Relaxed structures: amorphous Ta60Hf31Sc9 oxide

A learned potential made each cell by melting and quenching, and DFT then relaxed it at 0 K.

A cell of the glass, with its volume free (Hf10O72Sc3Ta19), relaxed in r2SCAN+rVV10:
104
Lattice="11.0485 0 0 0 11.0485 0 0 0 11.0485" pbc="T T T"
Ta 4.896 4.7 0.12
O 0.829 8.719 0.061
Ta 2.156 2.483 0.154
O 0.341 5.721 0.306
O 0.093 2.796 0.549
O 0.003 0.045 0.573
Ta 7.763 7.391 0.706
Hf 2.065 10.428 0.717
Ta 10.106 4.571 0.863
Hf 1.821 7.056 0.896
O 6.078 6.207 0.979
O 6.158 8.664 1.105
O 8.662 5.787 1.195
O 3.663 5.861 1.155
O 6.248 1.14 1.375
O 2.575 1.1 1.458
Ta 10.176 1.41 1.637
O 8.66 2.756 1.591
O 3.189 8.486 1.572
Hf 10.325 9.232 1.604
Sc 7.203 10.333 1.671
Ta 6.685 2.796 1.831
O 2.263 3.612 1.76
O 4.997 3.861 2.013
Hf 4.875 7.45 2.097
O 8.448 8.577 2.106
O 9.101 10.97 2.146
O 0.108 7.521 2.428
O 0.964 10.023 2.638
O 1.902 6.046 2.679
O 10.556 4.558 2.752
Ta 3.135 4.56 3.049
O 0.005 1.61 3.193
O 6.502 2.684 3.715
Ta 0.235 6.008 3.698
O 4.346 6.118 3.71
O 6.3 7.853 3.739
O 6.842 10.607 3.655
O 9.293 6.519 3.874
Hf 0.742 0.035 4.335
O 1.655 4.388 4.375
O 6.952 5.173 4.419
O 3.909 3.427 4.536
O 2.444 1.094 4.604
Ta 7.775 6.862 4.783
O 2.318 7.169 4.928
O 4.312 9.011 4.99
Sc 7.017 1.322 5.14
O 8.874 2.221 5.12
Ta 6.267 9.553 5.09
Ta 5.627 4.041 5.187
O 10.072 10.481 5.239
O 8.158 8.736 5.336
O 5.261 0.211 5.447
Ta 4.127 7.096 5.502
O 0.009 6.37 5.578
O 1.638 9.727 5.654
Hf 2.032 2.883 5.859
Hf 3.377 10.893 5.916
O 0.469 1.464 6.035
O 4.91 5.44 6.211
O 6.019 7.729 6.279
O 7.364 10.727 6.341
O 6.3 2.824 6.359
Hf 1.267 7.87 6.524
Ta 9.894 2.271 6.6
O 0.148 3.807 6.608
O 8.302 6.396 6.606
Ta 9.188 9.843 6.728
O 10.354 8.314 7.032
O 3.121 1.469 7.127
O 2.84 4.142 7.195
Hf 10.157 5.563 7.246
O 3.221 7.283 7.234
O 9.146 0.757 7.546
O 8.975 3.778 7.635
O 3.568 10 7.717
O 1.007 6.097 7.851
Ta 6.852 7.237 8.141
O 7.627 9.051 8.062
O 6.838 5.249 8.48
O 1.331 8.675 8.512
Ta 2.491 5.189 8.685
O 5.235 7.727 8.846
O 9.774 9.929 8.801
O 5.692 0.087 8.924
Sc 3.697 0.554 8.908
O 9.851 6.686 8.913
Hf 3.383 8.479 9.047
Ta 7.492 11.005 8.981
O 7.527 1.929 9.14
Ta 7.755 3.768 9.2
Ta 10.62 8.363 9.332
O 4.326 5.156 9.463
O 1.743 3.923 9.771
O 7.486 7.256 9.942
O 2.01 0.979 10.035
O 2.522 6.855 10.01
O 9.241 4.131 10.214
O 3.47 9.968 10.36
O 7.773 10.592 10.712
O 3.963 2.975 10.821
O 6.631 3.789 10.994
O 9.51 8.273 11.001

A cell of the glass, with its volume free (Hf9O70Sc3Ta19), relaxed in r2SCAN+rVV10:
101
Lattice="11.0725 0 0 0 11.0725 0 0 0 11.0725" pbc="T T T"
O 4.619 1.627 0.236
O 9.533 0.908 0.261
Ta 8.261 10.247 0.254
O 1.658 0.915 0.516
O 7.154 0.68 0.78
O 4.756 4.494 0.798
O 10.356 3.116 0.942
O 9.676 7.054 0.925
O 1.116 5.205 0.994
O 5.807 6.689 1.003
Hf 8.276 2.444 1.113
Hf 5.163 8.598 1.234
O 9.735 9.651 1.284
O 3.696 10.093 1.347
O 8.377 4.564 1.381
Ta 10.425 5.147 1.429
O 6.959 9.337 1.357
Ta 4.573 2.845 1.621
O 2.709 2.865 2.135
O 6.427 3.024 2.102
Hf 6.605 5.202 2.174
Ta 10.228 8.255 2.428
O 0.941 8.642 2.463
O 4.046 7.835 2.775
O 0.67 1.315 2.922
O 8.812 1.629 2.923
Sc 2.687 9.409 3.037
O 10.376 6.406 3.124
O 10.269 4.073 3.199
O 7.847 6.469 3.167
O 4.456 1.933 3.543
O 5.029 5.394 3.61
Ta 2.358 1.813 3.702
Ta 10.282 2.223 3.779
O 9.287 9.133 3.883
O 7.307 4.258 4.118
Ta 9.006 5.366 4.292
O 2.64 11.061 4.285
Ta 3.816 6.738 4.467
O 5.734 10.59 4.47
O 1.429 2.954 4.819
O 2.99 8.448 4.91
Ta 5.62 1.175 5.003
O 2.443 5.659 5.105
O 10.138 0.821 5.161
O 0.558 9.55 5.22
O 9.352 3.241 5.276
Ta 6.149 4.999 5.486
O 10.569 5.588 5.536
Ta 9.901 9.937 5.459
O 7.355 1.552 5.818
O 4.823 3.668 5.811
O 8.075 6.076 5.795
O 5.13 6.657 5.801
Hf 1.104 4.555 6.244
Hf 2.335 9.839 6.284
O 4.42 1.104 6.414
O 9.274 8.556 6.636
Ta 9.034 1.907 6.658
O 1.67 0.538 6.901
O 6.885 4.252 7.004
O 11.071 2.794 7.056
Sc 9.67 6.39 7.18
O 9.187 10.964 7.173
O 2.453 3.538 7.457
O 1.121 8.77 7.548
O 3.861 9.209 7.482
Hf 4.385 2.799 7.68
O 6.813 9.145 7.813
O 0.537 5.544 7.928
Ta 1.364 1.929 8.108
O 8.66 2.733 8.229
O 6.123 2.131 8.367
Ta 8.632 9.405 8.4
O 8.543 5.405 8.5
O 5.422 6.883 8.606
Ta 5.166 8.769 8.681
O 9.737 7.655 8.8
Ta 7.168 3.982 8.886
O 3.181 1.533 8.976
O 5.157 4.311 9.01
O 0.128 0.966 9.183
Ta 0.611 8.831 9.329
O 7.825 10.91 9.483
O 10.088 9.855 9.716
O 5.059 10.408 9.832
O 1.02 3.183 9.87
Hf 1.136 5.278 9.908
O 2.04 9.873 9.886
Sc 6.308 1.067 9.993
O 3.123 5.595 10.001
Hf 8.664 6.567 10.225
O 0.967 7.294 10.228
O 7.866 8.525 10.176
O 6.942 5.428 10.305
Ta 4.918 5.957 10.278
O 7.368 2.842 10.445
O 10.179 5.214 10.5
O 4.482 8.007 10.482
Hf 3.278 0.104 10.672
Ta 0.155 1.746 10.932

A cell of the glass, with its volume free (Hf10O68Sc2Ta18), relaxed in r2SCAN+rVV10:
98
Lattice="11.1665 0 0 0 11.1665 0 0 0 11.1665" pbc="T T T"
O 1.658 2.772 0.035
O 1.954 8.456 0.134
Hf 0.666 0.64 0.208
O 4.084 4.575 0.15
O 9.411 5.092 0.323
Ta 3.509 2.806 0.43
O 10.769 10.273 0.471
Sc 11.043 8.366 0.602
O 8.916 7.853 0.673
Ta 7.975 6.338 0.787
O 4.622 9.298 1.09
O 8.446 1.575 1.336
O 2.574 11.093 1.343
O 5.291 2.202 1.399
O 10.482 3.282 1.418
Hf 6.687 0.741 1.465
O 0.358 6.262 1.467
O 6.289 7.012 1.577
Ta 10.412 5.118 2.246
O 7.009 9.972 2.213
O 0.432 1.113 2.354
O 3.125 2.469 2.382
Ta 5.533 8.441 2.546
Ta 9.766 1.841 2.645
O 8.554 5.759 2.611
O 0.572 8.819 2.622
Hf 2.275 0.745 3.229
O 9.278 0.123 3.452
O 6.285 0.968 3.485
Ta 4.958 2.583 3.499
O 6.41 3.717 3.543
O 4.089 7.641 3.499
O 0.028 4.005 3.642
O 8.924 2.841 3.905
O 6.956 8.139 3.909
Ta 8.016 9.965 3.888
O 9.344 8.619 4.008
O 4.983 9.868 3.989
O 10.569 6.476 4.061
Ta 0.153 8.312 4.256
O 3.96 1.052 4.4
O 2.293 10.188 4.416
Hf 8.34 6.756 4.528
O 3.887 3.647 4.649
Ta 3.589 8.854 4.936
O 1.413 1.488 5.026
O 1.801 5.191 5.144
O 1.83 7.797 5.122
Hf 7.538 3.554 5.282
O 6.898 5.617 5.349
Ta 11.064 4.727 5.426
Hf 5.512 0.222 5.49
O 11.033 9.77 5.528
O 7.333 10.535 5.506
O 5.981 2.229 5.746
O 9.159 4.948 5.672
Hf 2.562 3.322 6.069
Ta 0.808 0.09 6.19
O 3.927 7.428 6.421
O 8.361 7.487 6.351
O 4.513 9.771 6.428
O 8.687 2.174 6.5
O 0.51 3.4 6.527
O 0.145 6.271 6.688
Ta 2.254 6.429 6.657
O 3.517 2.104 7.344
O 7.137 4.12 7.298
Ta 7.67 5.98 7.308
O 2.182 10.75 7.283
O 10.9 0.92 7.403
O 2.891 4.841 7.376
O 5.487 0.515 7.81
Sc 5.775 2.683 7.806
Hf 4.899 8.341 8.109
Ta 9.267 1.793 8.192
O 6.118 6.633 8.169
O 1.68 7.345 8.196
O 6.595 9.271 8.416
O 9.182 6.103 8.452
Hf 3.454 0.503 8.581
Ta 11.06 6.589 8.722
O 8.812 11.043 8.698
O 4.954 4.181 8.799
O 7.34 1.856 8.867
O 9.609 3.504 8.896
Ta 6.995 11.015 9.025
O 4.087 9.813 9.374
O 4.168 7.17 9.63
O 0.565 5.159 9.687
O 10.751 7.963 9.835
Ta 5.078 5.563 9.936
O 2.054 11.127 10.042
O 10.605 1.64 10.186
O 4.059 1.734 10.154
Hf 10.737 3.644 10.525
O 6.856 5.641 10.541
O 6.53 11.066 10.822
Ta 3.132 9.762 11.137

A cell of the glass, with its volume free (Hf10O72Sc3Ta19), relaxed in r2SCAN+rVV10:
104
Lattice="11.0447 0 0 0 11.0447 0 0 0 11.0447" pbc="T T T"
O 6.353 0.295 0.094
O 9.791 1.934 0.259
Hf 5.789 4.345 0.319
O 5.576 6.382 0.328
O 1.006 7.943 0.259
Hf 9.941 3.835 0.559
O 3.68 3.908 0.618
O 0.966 3.903 0.662
O 4.3 9.881 0.77
O 7.895 4.38 0.969
Ta 4.469 7.918 1.222
O 8.813 7.739 1.334
O 2.089 0.013 1.411
O 3.067 6.351 1.417
Ta 5.574 0.014 1.839
Ta 2.467 4.497 1.938
O 6.141 8.481 1.948
Ta 1.491 7.63 2.044
O 4.721 1.576 2.266
O 5.923 3.794 2.251
O 9.797 4.577 2.497
O 3.128 8.444 2.511
O 1.966 2.693 2.721
O 0.964 5.882 2.721
O 10.597 0.926 2.883
Ta 1.393 0.951 2.862
O 7.057 0.021 3.039
Ta 7.753 4.2 2.953
O 7.223 6.131 3.078
Ta 7.737 7.913 3.052
O 0.458 8.712 3.12
O 8.232 2.408 3.252
O 3.61 4.473 3.397
O 4.686 10.224 3.415
O 9.011 9.497 3.528
Hf 4.877 2.947 3.852
Hf 8.902 0.644 3.963
O 9.349 7.116 3.991
Ta 10.54 5.363 4.144
O 2 0.267 4.446
O 6.688 8.578 4.543
O 6.457 4.017 4.637
O 0.613 4.089 4.816
O 8.826 4.633 4.801
Ta 10.355 8.667 4.772
Ta 5.936 10.336 4.787
O 5.494 1.301 4.997
O 0.29 6.807 5.233
O 10.348 10.695 5.243
O 3.55 2.801 5.482
O 7.7 10.835 5.489
O 0.978 9.043 5.772
O 3.552 8.37 5.885
O 9.125 1.597 6.055
O 2.545 5.479 6.053
Ta 7.388 4.798 6.215
O 0.953 1.999 6.339
Ta 2.067 3.7 6.279
O 6.503 6.366 6.268
Hf 1.263 11.008 6.31
O 9.222 8.807 6.406
Hf 1.895 7.316 6.467
O 5.299 10.325 6.576
Sc 4.59 1.441 6.778
O 8.891 6.144 6.889
Ta 9.032 10.792 6.91
O 3.083 0.073 7.081
O 6.224 3.462 7.15
Sc 10.381 2.531 7.396
O 0.22 4.395 7.389
Sc 7.631 7.724 7.506
Ta 3.934 9.176 7.507
O 8.648 3.863 7.708
O 10.774 0.055 7.792
O 2.81 3.277 7.972
O 0.578 6.896 8.068
O 3.58 7.008 8.127
O 2.094 8.898 8.107
O 7.849 9.918 8.17
O 6.105 1.099 8.262
Ta 10.128 5.682 8.253
O 5.631 8.482 8.287
Ta 7.306 2.578 8.478
O 8.857 1.332 8.628
O 6.901 6.316 8.849
O 9.294 7.434 9.142
O 0.492 2.409 9.279
Ta 5.135 6.581 9.334
O 4.189 10.366 9.289
Hf 6.229 10.351 9.389
O 4.771 4.789 9.511
Hf 1.954 7.348 9.578
O 1.967 5.444 9.788
Hf 10.507 0.727 9.907
Hf 2.174 3.479 9.884
O 9.901 4.907 9.94
O 1.26 10.748 9.975
O 6.801 3.115 10.117
O 3.202 1.724 10.399
O 3.821 7.87 10.433
O 7.018 8.789 10.462
O 9.629 10.085 10.647
Ta 8.806 8.444 10.666
Ta 2.919 11.01 10.676

A cell of the glass, with its volume free (Hf9O70Sc3Ta19), relaxed in r2SCAN+rVV10:
101
Lattice="11.1735 0 0 0 11.1735 0 0 0 11.1735" pbc="T T T"
O 7.195 0.808 0.167
O 2.223 0.187 0.484
O 2.177 3.629 0.54
O 6.364 6.81 0.5
O 9.746 11.026 0.642
O 2.564 8.656 0.672
Ta 7.458 2.546 0.809
Ta 0.368 0.332 1.01
O 7.334 9.499 0.977
Sc 3.178 1.814 1.119
O 8.654 5.552 1.116
O 9.812 7.936 1.157
Hf 5.842 10.94 1.385
O 9.144 3.043 1.458
O 6.343 3.968 1.62
O 3.143 6.261 1.766
Hf 9.087 9.67 1.944
O 0.414 4.818 2.01
Ta 2.317 4.695 2.229
Ta 6.859 5.927 2.153
O 4.828 9.099 2.157
O 0.167 9.881 2.169
O 4.081 0.473 2.379
O 6.504 1.665 2.392
Ta 3.155 8.228 2.356
O 0.659 1.441 2.523
O 3.556 3.247 2.681
Ta 9.761 4.561 2.673
O 7.119 7.565 2.963
O 6.676 10.44 3.242
O 9.117 0.328 3.254
O 5.427 5.353 3.435
Hf 5.516 3.262 3.494
O 8.188 5.206 3.488
O 1.464 7.541 3.489
O 2.472 9.808 3.479
O 9.889 3.156 3.888
O 9.728 8.922 3.857
Ta 0.559 9.255 3.93
O 4.253 7.533 3.967
Hf 5.936 8.738 4.09
Hf 10.628 1.272 4.218
O 2.316 5.132 4.218
Ta 3.788 0.145 4.276
Hf 7.378 0.9 4.281
O 10.641 5.59 4.265
O 5.129 1.46 4.517
O 7.24 2.946 4.538
O 0.349 10.802 4.94
Ta 0.931 6.335 5.113
O 4.631 9.96 5.134
Hf 4.302 5.992 5.216
O 7.52 8.914 5.296
O 2.561 1.016 5.401
O 4.98 3.963 5.518
O 9.046 1.347 5.607
O 0.076 8.105 5.571
Sc 8.757 3.438 5.667
O 0.233 2.543 5.815
Ta 9.246 8.722 5.841
O 6.818 0.18 6.041
O 6.039 6.724 5.989
O 2.683 7.011 6.028
Ta 1.6 1.887 6.825
O 9.271 10.212 6.92
O 8.483 4.89 6.995
O 0.691 5.836 6.959
O 8.759 7.386 7.048
O 2.951 3.184 7.107
Ta 8.049 0.531 7.389
Ta 4.761 3.717 7.375
O 3.985 5.526 7.447
O 7.895 2.489 7.496
Ta 7.131 6.479 7.548
O 0.903 0.278 7.606
Ta 2.278 6.392 7.944
O 6.279 4.722 8.091
O 5.107 2.145 8.381
O 1.054 2.494 8.692
O 6.245 7.649 8.674
O 6.764 11.095 8.664
O 9.427 0.812 8.837
Ta 8.302 3.965 8.794
O 2.314 7.984 8.874
O 3.525 11.031 8.961
Ta 0.023 0.828 9.217
O 2.044 5.038 9.225
O 10.011 3.627 9.341
O 8.269 5.809 9.399
Ta 5.129 0.54 9.511
O 8.545 8.228 10.07
Sc 2.45 9.665 10.124
O 0.537 10.438 10.144
Hf 0.708 3.967 10.207
O 7.277 3.281 10.25
O 10.962 5.813 10.532
Hf 6.64 8.426 10.548
O 5.251 10.019 10.688
O 0.182 1.876 10.924
Ta 9.394 6.745 10.931
O 4.751 1.461 11.157

A cell of the glass, with its volume free (Hf10O72Sc3Ta19), relaxed in r2SCAN+rVV10:
104
Lattice="10.951 0 0 0 10.951 0 0 0 10.951" pbc="T T T"
O 5.469 2.925 0.019
O 0.987 6.895 0.46
O 2.757 2.544 0.556
O 0.735 0.517 0.678
O 4.562 0.244 0.945
Hf 4.418 4.417 0.851
Ta 7.929 5.218 0.938
O 6.097 5.511 0.899
O 3.447 6.497 0.916
Ta 2.642 0.658 1.052
O 7.555 8.344 1.097
O 10.021 9.268 1.129
O 4.965 8.691 1.233
O 6.988 1.3 1.576
O 9.351 6.482 1.623
O 2.559 9.55 1.655
Sc 6.308 10.055 1.748
Ta 3.443 7.976 2.138
Ta 0.288 6.623 2.162
O 7.908 4.447 2.618
O 4.026 3.946 2.673
O 0.543 4.917 2.746
Hf 8.8 8.526 2.75
O 2.562 1.016 2.872
O 8.138 10.395 2.932
O 1.937 7.204 3.246
Ta 7.4 1.2 3.462
O 7.254 7.618 3.514
O 10.527 7.87 3.452
O 5.634 10.779 3.532
O 8.718 2.392 3.887
O 4.327 7.499 3.857
O 6.033 2.486 4.035
O 0.967 2.574 4.094
O 6.015 4.993 4.249
O 1.063 10.147 4.264
Ta 4.418 3.507 4.511
Ta 1.915 0.807 4.642
Ta 7.885 4.127 4.562
Ta 0.665 4.264 4.623
O 9.63 4.725 4.66
O 2.594 4.755 4.68
Hf 6.082 6.885 4.839
O 3.374 2.104 5.184
Sc 0.322 8.616 5.21
O 3.522 10.591 5.207
O 7.284 0.482 5.317
Hf 2.795 6.745 5.328
O 9.046 8.709 5.395
Ta 5.35 10.568 5.368
O 0.671 6.48 5.566
O 0.283 1.136 5.796
O 5.836 8.835 5.879
O 7.586 5.76 6.038
O 7.648 3.002 6.198
O 4.799 3.952 6.303
O 4.625 6.569 6.349
O 2.191 8.427 6.314
O 0.364 4.09 6.559
O 5.449 0.951 6.885
O 10.751 9.652 7.048
Ta 7.47 1.377 7.114
O 2.412 5.615 7.097
Ta 8.923 8.853 7.218
O 2.08 0.267 7.316
Ta 0.142 0.684 7.545
Ta 0.43 5.755 7.469
O 9.734 6.918 7.539
O 7.851 10.384 7.482
O 9.343 1.487 7.72
Sc 5.183 7.983 7.752
Hf 4.14 4.848 7.913
O 7.377 7.731 7.882
Ta 7.898 5.748 7.954
Hf 3.77 1.066 8.138
O 4.098 9.676 8.112
Hf 2.026 9.251 8.242
O 9.258 4.478 8.342
O 3.252 2.945 8.41
O 6.187 5.168 8.393
O 1.171 7.444 8.584
O 0.537 2.131 8.768
O 3.908 6.752 8.8
O 7.299 2.182 8.909
O 1.046 5.151 9.226
O 0.471 10.353 9.23
O 5.286 0.725 9.429
O 9.096 9.174 9.463
Hf 9.503 2.824 9.567
O 5.75 8.29 9.671
O 2.893 0.232 9.891
Hf 1.68 3.303 9.981
Ta 2.365 6.651 10.005
O 3.25 4.78 10.123
O 8.062 6.445 10.063
O 2.81 8.579 10.097
Ta 7.567 8.322 10.203
Hf 4.534 9.846 10.303
O 9.028 0.982 10.546
Ta 6.6 1.503 10.605
O 6.757 10.336 10.727
O 10.858 3.449 10.829
Ta 10.292 10.523 10.777
O 8.145 3.65 10.903
